Relaxed point defects in AlAsS3 (C2/m)

Each is one defect in a periodic cell, named by the atoms that it adds and removes. Nearby atoms may have rearranged, and its site needn't be the most stable one. Unless it was free, the lattice is the bulk crystal's, which may come from another functional.

Al in place of one S atom (Al11As10S29, charge +1), relaxed in r2SCAN+rVV10:
50
Lattice="6.6298 -8.5105 -0.7297 6.6298 8.5105 -0.7297 7.2331 0 8.8129" pbc="T T T"
As 8.622 0.019 -0.001
As 8.751 -3.444 0.079
As 8.741 3.472 0.097
S 6.988 -6.814 1.097
S 6.751 -3.421 1.119
S 6.652 0.006 1.102
S 6.738 3.434 1.13
S 6.99 6.816 1.108
As 2.586 1.632 1.224
As 2.598 -1.572 1.299
S 9.622 -1.634 1.254
S 9.618 1.667 1.269
S 9.762 -4.937 1.501
S 9.758 4.957 1.524
Al 13.782 -0.009 2.003
Al 7.442 -1.687 2.701
Al 7.439 1.691 2.702
Al 7.543 -5.104 2.754
Al 7.526 5.102 2.78
S 12.096 -3.352 3.176
S 11.932 -0.003 3.249
S 12.124 3.334 3.159
S 15.063 -1.611 3.313
Al 3.467 0.04 3.33
S 15.1 1.582 3.269
S 5.299 -1.616 3.864
S 5.296 1.615 3.859
S 8.338 0.001 4.027
S 8.312 -3.346 4.099
S 8.296 3.34 4.113
Al 12.923 -5.045 4.53
Al 12.952 -1.682 4.53
Al 12.948 1.665 4.53
Al 12.936 5.039 4.51
Al 6.38 -0.007 5.228
S 17.384 -0.009 5.313
S 10.791 5.091 5.928
S 10.789 -5.108 5.953
S 10.765 -1.711 5.977
S 10.771 1.699 5.955
S 13.713 -3.386 6.136
S 13.698 -0.008 6.119
S 13.719 3.37 6.122
S 7.072 -1.726 6.78
S 7.063 1.71 6.784
As 11.785 -6.8 7.222
As 11.745 -3.395 7.231
As 11.721 -0.001 7.225
As 11.743 3.382 7.213
As 11.788 6.771 7.207

Al in place of one S atom (Al11As10S29, charge +3), loosely relaxed in r2SCAN+rVV10:
50
Lattice="6.6298 -8.5105 -0.7297 6.6298 8.5105 -0.7297 7.2331 0 8.8129" pbc="T T T"
As 8.699 -3.488 0.014
As 8.607 0.004 -0.011
As 8.678 3.494 -0.002
As 2.156 -1.506 0.872
As 2.18 1.519 0.882
S 6.817 -6.847 1.124
S 6.737 -3.414 1.103
S 6.726 3.42 1.102
S 6.8 6.855 1.122
S 9.652 -1.706 1.218
S 6.686 0.003 1.17
S 9.648 1.721 1.207
S 9.671 -5.167 1.344
S 9.657 5.181 1.32
Al 13.822 0.006 2.069
Al 7.544 -5.067 2.707
Al 7.586 -1.691 2.657
Al 7.582 1.695 2.654
Al 7.539 5.073 2.703
S 12.142 -3.351 3.139
S 12.139 3.348 3.127
Al 16.925 0 3.157
S 15.106 -1.589 3.269
S 11.944 -0.007 3.258
S 15.105 1.593 3.28
S 5.342 -1.586 3.983
S 8.525 0.003 3.967
S 5.342 1.587 3.986
S 8.343 -3.356 4.073
S 8.345 3.361 4.066
Al 12.957 -5.046 4.502
Al 12.903 1.68 4.55
Al 12.951 5.042 4.496
Al 12.912 -1.683 4.559
Al 6.668 -0.001 5.185
S 17.201 -0.004 5.529
S 10.832 -5.088 5.947
S 10.821 5.078 5.928
S 10.78 -1.72 5.969
S 10.777 1.708 5.957
S 13.748 -3.379 6.11
S 13.696 -0.001 6.127
S 13.739 3.37 6.109
S 7.101 -1.71 6.804
S 7.114 1.702 6.808
As 11.827 -6.753 7.22
As 11.794 -3.389 7.229
As 11.728 -0.003 7.219
As 11.778 3.379 7.215
As 11.811 6.736 7.213

Al in place of one S atom (Al11As10S29, charge +5), loosely relaxed in r2SCAN+rVV10:
50
Lattice="6.6298 -8.5105 -0.7297 6.6298 8.5105 -0.7297 7.2331 0 8.8129" pbc="T T T"
As 8.492 0.015 -0.15
As 8.543 -3.422 0.128
As 8.55 3.435 0.124
As 8.594 -6.792 0.214
As 8.564 6.819 0.212
S 6.244 0.032 0.415
S 13.242 -1.701 0.617
S 13.256 1.723 0.598
S 6.619 -3.343 1.317
S 9.372 -1.59 1.29
S 9.389 1.604 1.288
S 6.624 3.352 1.311
S 9.538 5.088 1.442
S 9.544 -5.066 1.454
S 3.196 0.004 1.976
Al 13.719 0.008 2.203
Al 7.449 5.058 2.848
Al 7.442 -5.069 2.866
Al 7.493 -1.852 2.935
Al 7.506 1.857 2.931
Al 16.803 0.02 2.968
S 12.012 -3.421 3.27
S 11.993 3.411 3.265
S 15.041 -1.625 3.394
S 15.002 1.605 3.425
S 11.964 -0.029 3.679
S 8.355 0.002 3.962
S 5.325 -1.621 4.068
S 5.329 1.626 4.055
S 8.331 -3.431 4.289
S 8.337 3.431 4.291
Al 12.962 -1.874 4.552
Al 12.825 1.862 4.633
Al 12.89 -5.081 4.652
Al 12.891 5.064 4.659
Al 6.555 -0.001 5.328
S 17.128 -0.009 5.414
S 10.858 -5.004 6.044
S 10.868 4.988 6.087
S 13.668 -6.795 6.21
S 13.826 -3.207 6.244
S 13.854 3.241 6.228
S 13.677 6.787 6.204
As 18.325 -1.715 6.543
As 18.304 1.709 6.531
S 11.08 1.523 6.558
S 10.983 -1.526 6.822
As 12.756 -0.075 7.052
As 11.971 -3.483 7.505
As 11.99 3.423 7.492

Al in place of one S atom (Al11As10S29, charge -1), loosely relaxed in r2SCAN+rVV10:
50
Lattice="6.6298 -8.5105 -0.7297 6.6298 8.5105 -0.7297 7.2331 0 8.8129" pbc="T T T"
As 8.62 -0.341 -0.362
As 8.935 -3.441 0.035
As 8.695 6.886 0.139
As 8.715 -6.821 0.151
As 8.846 3.444 0.177
S 13.317 -1.622 0.506
S 6.852 -3.306 0.924
S 6.881 0.029 1.078
S 6.801 3.471 1.145
S 6.741 -6.715 1.233
S 9.749 -1.668 1.171
S 9.689 -5.186 1.44
S 9.658 5.27 1.421
S 9.719 1.935 1.498
S 2.974 0.022 2.187
Al 14.014 0.014 2.152
Al 7.591 -1.604 2.758
Al 7.718 1.834 2.759
Al 7.432 5.151 2.803
Al 7.612 -5.196 2.91
S 12.112 3.59 3.049
S 11.928 -3.451 3.098
S 11.972 0.063 3.303
S 14.853 -1.672 3.518
S 14.916 1.632 3.549
S 5.533 1.609 3.696
S 5.545 -1.657 3.851
S 8.485 -3.361 3.992
S 8.521 0.057 4.063
S 8.306 3.541 4.221
Al 12.8 -5.234 4.351
Al 12.71 -1.803 4.397
Al 12.732 1.938 4.445
Al 13.079 5.172 4.452
Al 6.467 0.041 5.141
S 17.496 -0.009 5.143
S 10.842 -5.227 5.714
S 10.917 1.863 5.909
S 10.891 5.214 5.887
S 10.792 -1.582 5.958
S 13.785 3.402 6.08
S 13.586 -3.192 6.264
S 7.206 -1.657 6.8
S 7.107 1.765 6.781
As 11.73 -6.748 7.089
As 11.789 3.441 7.147
As 11.849 6.86 7.126
As 11.534 -3.166 7.36
As 11.799 -0.523 7.759
Al 13.868 -1.713 8.022

Al in place of one S atom (Al11As10S29, charge -3), loosely relaxed in r2SCAN+rVV10:
50
Lattice="6.6298 -8.5105 -0.7297 6.6298 8.5105 -0.7297 7.2331 0 8.8129" pbc="T T T"
As 8.548 -3.871 -0.099
As 8.57 3.897 -0.108
As 8.614 -6.458 -0.048
As 8.678 6.466 -0.013
As 8.775 -0.001 0.104
S 13.465 1.671 0.525
S 6.695 -3.525 1.135
S 6.691 0.007 1.106
S 6.72 3.542 1.129
S 6.873 6.847 1.246
S 9.59 -1.679 1.32
S 9.603 1.66 1.319
S 9.7 -5.074 1.452
S 9.732 5.053 1.472
Al 14.201 0.001 2.12
Al 7.581 -1.702 2.635
Al 7.595 1.691 2.632
Al 7.479 -5.095 2.849
Al 7.488 5.085 2.848
S 12.064 -3.363 3.214
Al 3.75 -0.022 3.192
S 12.137 -0.009 3.196
S 12.061 3.343 3.228
S 15.081 -1.743 3.458
S 15.079 1.735 3.46
S 5.394 -1.658 3.872
S 5.388 1.635 3.86
S 8.365 -0.009 4.037
S 8.249 -3.341 4.15
S 8.249 3.326 4.151
Al 12.984 -1.695 4.542
Al 12.992 1.671 4.546
Al 12.83 -5.065 4.617
Al 12.842 5.036 4.63
Al 6.419 -0.009 5.258
S 17.506 -0.009 5.315
S 10.798 -5.007 5.906
S 10.801 -1.64 5.935
S 10.807 4.971 5.91
S 10.804 1.618 5.957
S 13.695 -3.398 6.186
S 13.737 -0.02 6.165
S 13.712 3.356 6.193
S 7.16 -1.69 6.815
As 18.764 -1.253 6.807
As 18.763 1.227 6.814
S 7.158 1.663 6.811
As 11.649 -3.452 7.17
As 11.748 -0.022 7.233
As 11.668 3.422 7.183

Al in place of one S atom (Al11As10S29, charge +2, atomic moments summing to 0.5 μB), loosely relaxed in r2SCAN+rVV10:
50
Lattice="6.6298 -8.5105 -0.7297 6.6298 8.5105 -0.7297 7.2331 0 8.8129" pbc="T T T"
As 8.628 -3.36 -0.027
As 8.653 0.098 -0.011
As 8.65 -6.782 0.059
As 8.814 3.611 0.116
S 6.71 -6.737 1.124
S 6.692 -3.344 1.107
S 6.696 0.057 1.108
S 6.795 3.518 1.116
S 7.15 6.946 1.112
S 9.615 -5.058 1.233
S 9.634 -1.633 1.202
S 9.657 1.758 1.28
As 2.775 -1.221 1.536
S 9.824 5.058 1.605
Al 13.792 -0.035 2.066
Al 7.511 -5.07 2.695
Al 7.544 -1.672 2.66
Al 7.498 1.716 2.67
Al 7.592 5.103 2.779
S 12.104 -3.359 3.11
S 15.109 1.536 3.175
S 12.168 3.32 3.203
S 11.932 -0.024 3.278
S 15.057 -1.675 3.443
S 5.301 1.537 3.85
S 5.417 -1.691 3.94
S 8.379 -3.377 4.034
Al 3.536 -0.212 3.978
S 8.453 0.008 3.978
S 8.286 3.322 4.132
Al 12.865 -5.085 4.466
Al 13.032 5.012 4.531
Al 12.88 -1.729 4.573
Al 12.951 1.632 4.568
Al 6.556 -0.024 5.177
S 17.218 -0.076 5.282
S 10.727 -5.132 5.868
S 10.843 5.033 5.946
S 10.741 -1.727 6.009
S 10.809 1.696 6.001
S 13.647 -3.449 6.13
S 13.705 -0.061 6.138
S 13.808 3.328 6.131
As 18.289 1.666 6.402
S 7.1 -1.726 6.805
S 6.993 1.676 6.777
As 11.685 -3.471 7.221
As 11.846 3.367 7.238
As 11.77 6.773 7.165
As 11.746 -0.032 7.26

Al in place of one S atom (Al11As10S29, charge -2, atomic moments summing to 0.4 μB), loosely relaxed in r2SCAN+rVV10:
50
Lattice="6.6298 -8.5105 -0.7297 6.6298 8.5105 -0.7297 7.2331 0 8.8129" pbc="T T T"
As 8.595 -6.512 -0.066
As 8.571 -3.921 -0.133
As 8.594 3.905 -0.123
As 8.613 6.493 -0.065
As 8.769 -0.002 0.071
S 13.402 1.678 0.479
S 6.719 -3.513 1.096
S 6.728 0.001 1.147
S 6.739 3.505 1.101
S 9.654 -1.689 1.237
S 9.666 1.676 1.24
S 6.792 6.82 1.207
S 9.69 -5.139 1.439
S 9.704 5.128 1.451
Al 14.015 -0.004 2.051
Al 7.693 -1.706 2.571
Al 7.702 1.699 2.572
Al 7.5 -5.066 2.774
Al 7.51 5.057 2.779
S 12.113 -3.348 3.189
S 12.072 -0.01 3.241
S 12.109 3.332 3.19
S 15.077 -1.672 3.393
S 15.074 1.666 3.388
S 5.405 -1.619 3.966
S 8.528 -0.006 3.962
S 5.392 1.599 3.96
S 8.268 -3.34 4.111
S 8.271 3.326 4.118
Al 3.639 -0.013 4.318
Al 12.831 -5.08 4.586
Al 12.952 -1.692 4.584
Al 12.96 1.673 4.578
Al 12.84 5.057 4.589
Al 6.663 -0.007 5.171
S 17.239 -0.006 5.361
S 10.796 -4.992 5.868
S 10.807 4.967 5.866
S 10.805 -1.649 5.97
S 10.812 1.635 5.982
S 13.716 -3.408 6.161
S 13.734 -0.014 6.169
S 13.729 3.377 6.16
As 18.686 -1.257 6.746
As 18.689 1.24 6.745
S 7.133 -1.658 6.822
S 7.136 1.64 6.814
As 11.674 -3.478 7.166
As 11.691 3.457 7.172
As 11.751 -0.015 7.258

As in place of one S atom (Al10As11S29, charge -1), relaxed in r2SCAN+rVV10:
50
Lattice="6.6298 -8.5105 -0.7297 6.6298 8.5105 -0.7297 7.2331 0 8.8129" pbc="T T T"
As 8.694 -6.7 0.055
As 8.753 -3.39 0.149
As 8.756 0.007 0.146
As 8.697 6.718 0.055
As 8.759 3.404 0.152
S 13.381 -1.715 0.484
S 13.377 1.729 0.483
S 6.768 -3.389 1.194
S 6.771 0.01 1.175
S 6.774 3.407 1.195
S 9.689 -5.073 1.386
S 9.694 -1.679 1.415
S 9.696 1.689 1.416
S 9.695 5.088 1.385
As 3.192 0.008 2.043
Al 14.237 0.004 2.049
Al 7.494 -5.121 2.835
Al 7.486 -1.703 2.838
Al 7.489 1.707 2.839
Al 7.502 5.128 2.835
S 12.072 -3.398 3.22
S 12.128 -0.001 3.201
S 12.064 3.394 3.22
S 15.077 -1.719 3.433
S 15.073 1.727 3.432
S 5.42 -1.711 3.933
S 5.422 1.712 3.934
S 8.404 -3.4 4.144
S 8.394 0 4.144
S 8.409 3.402 4.144
Al 12.985 -5.101 4.502
Al 13.021 -1.696 4.496
Al 13.019 1.693 4.497
Al 12.978 5.096 4.502
Al 6.329 -0.002 5.222
S 17.39 -0.005 5.256
S 10.781 -5.103 5.991
S 10.816 -1.696 5.98
S 10.811 1.683 5.994
S 10.775 5.09 5.99
S 13.692 6.812 6.139
S 13.723 -3.422 6.164
S 13.76 -0.007 6.156
S 13.717 3.403 6.16
S 7.068 1.681 6.867
As 11.756 -6.817 7.233
As 11.765 -3.406 7.24
As 11.808 -0.013 7.248
As 11.762 3.392 7.244
As 11.749 6.801 7.233

As in place of one Al atom (Al9As11S30, charge +2), relaxed in r2SCAN+rVV10:
50
Lattice="6.6298 -8.5105 -0.7297 6.6298 8.5105 -0.7297 7.2331 0 8.8129" pbc="T T T"
As 8.784 -6.797 0.133
As 8.743 -3.424 0.101
As 8.69 0.007 0.085
As 8.72 3.437 0.098
As 8.769 6.809 0.13
S 13.413 -1.649 0.511
S 13.43 1.672 0.513
S 6.759 -3.452 1.147
S 6.737 3.46 1.149
S 6.744 0.002 1.176
S 9.713 -5.106 1.401
S 9.66 -1.7 1.354
S 9.646 1.717 1.355
S 9.689 5.113 1.398
S 3.151 -0.001 2.07
As 14.102 0.001 2.194
Al 7.482 -5.045 2.823
Al 7.519 -1.696 2.825
Al 7.509 1.695 2.823
Al 7.456 5.046 2.819
S 12.052 -3.405 3.209
S 12.083 0.001 3.179
S 12.071 3.399 3.202
S 15.035 -1.704 3.414
S 15.046 1.691 3.421
S 5.463 -1.698 3.924
S 5.453 1.688 3.926
S 8.435 -3.422 4.149
S 8.457 0.004 4.12
S 8.418 3.427 4.152
Al 12.976 -5.124 4.514
Al 12.991 5.117 4.508
Al 12.928 -1.768 4.588
Al 12.934 1.76 4.589
Al 6.396 -0.004 5.24
S 17.462 -0.008 5.258
S 10.804 -5.136 5.971
S 10.776 -1.706 5.952
S 10.783 1.7 5.951
S 10.816 5.119 5.958
S 13.696 -0.009 6.123
S 13.722 -3.417 6.168
S 13.732 3.4 6.166
S 7.127 -1.714 6.883
S 7.119 1.702 6.885
As 11.795 -6.822 7.239
As 11.741 -3.415 7.221
As 11.742 -0.005 7.223
As 11.752 3.405 7.218
As 11.801 6.797 7.231

As in place of one Al atom (Al9As11S30, charge +1, atomic moments summing to 0.7 μB), loosely relaxed in r2SCAN+rVV10:
50
Lattice="6.6298 -8.5105 -0.7297 6.6298 8.5105 -0.7297 7.2331 0 8.8129" pbc="T T T"
As 8.746 -6.78 0.107
As 8.735 -3.404 0.121
As 8.705 0.008 0.105
As 8.722 3.417 0.119
As 8.737 6.793 0.109
S 6.768 -6.73 1.15
S 6.761 -3.385 1.181
S 6.755 0.005 1.187
S 6.747 3.398 1.178
S 6.756 6.748 1.16
S 9.705 -5.097 1.386
S 9.686 -1.691 1.364
S 9.678 1.707 1.365
S 9.69 5.105 1.387
S 3.151 0 2.027
As 14.146 0 2.176
Al 7.48 -5.064 2.812
Al 7.512 -1.697 2.832
Al 7.505 1.698 2.832
Al 7.463 5.066 2.812
S 12.057 -3.405 3.217
S 12.098 0.001 3.206
S 12.07 3.4 3.21
S 15.037 -1.727 3.445
S 15.047 1.722 3.444
S 5.452 -1.7 3.931
S 5.445 1.691 3.931
S 8.427 -3.42 4.142
S 8.444 0.001 4.126
S 8.415 3.422 4.142
Al 12.982 -5.123 4.506
Al 12.992 5.115 4.502
Al 12.95 -1.756 4.578
Al 12.956 1.75 4.576
Al 6.379 -0.004 5.233
S 17.451 -0.008 5.257
S 10.802 -5.129 5.983
S 10.783 -1.708 5.965
S 10.789 1.699 5.961
S 10.809 5.113 5.971
S 13.706 -0.01 6.146
S 13.718 -3.426 6.175
S 13.726 3.406 6.171
S 7.117 -1.71 6.875
S 7.113 1.692 6.873
As 11.797 -6.823 7.239
As 11.747 -3.416 7.237
As 11.75 -0.006 7.233
As 11.754 3.403 7.231
As 11.797 6.801 7.234
